Relaxed crystal structures

MgPt (Pm-3m), relaxed in r2SCAN:
{"group": "Pm-3m", "cell": {"a": 3.137}, "sites": [["Pt", "1a", 0, 0, 0], ["Mg", "1b", 0.5, 0.5, 0.5]]}

ScPt (Cmcm), relaxed in r2SCAN:
{"group": "Cmcm", "cell": {"a": 3.408, "b": 9.917, "c": 4.399}, "sites": [["Sc", "4c", 0, 0.1388, 0.25], ["Pt", "4c", 0, 0.4104, 0.25]]}

ScPt (Cmcm), relaxed in r2SCAN:
{"group": "Cmcm", "cell": {"a": 3.405, "b": 19.367, "c": 4.395}, "sites": [["Sc", "4c", 0, 0.0596, 0.25], ["Sc", "4c", 0, 0.8073, 0.25], ["Pt", "4c", 0, 0.4417, 0.25], ["Pt", "4c", 0, 0.6674, 0.25]]}
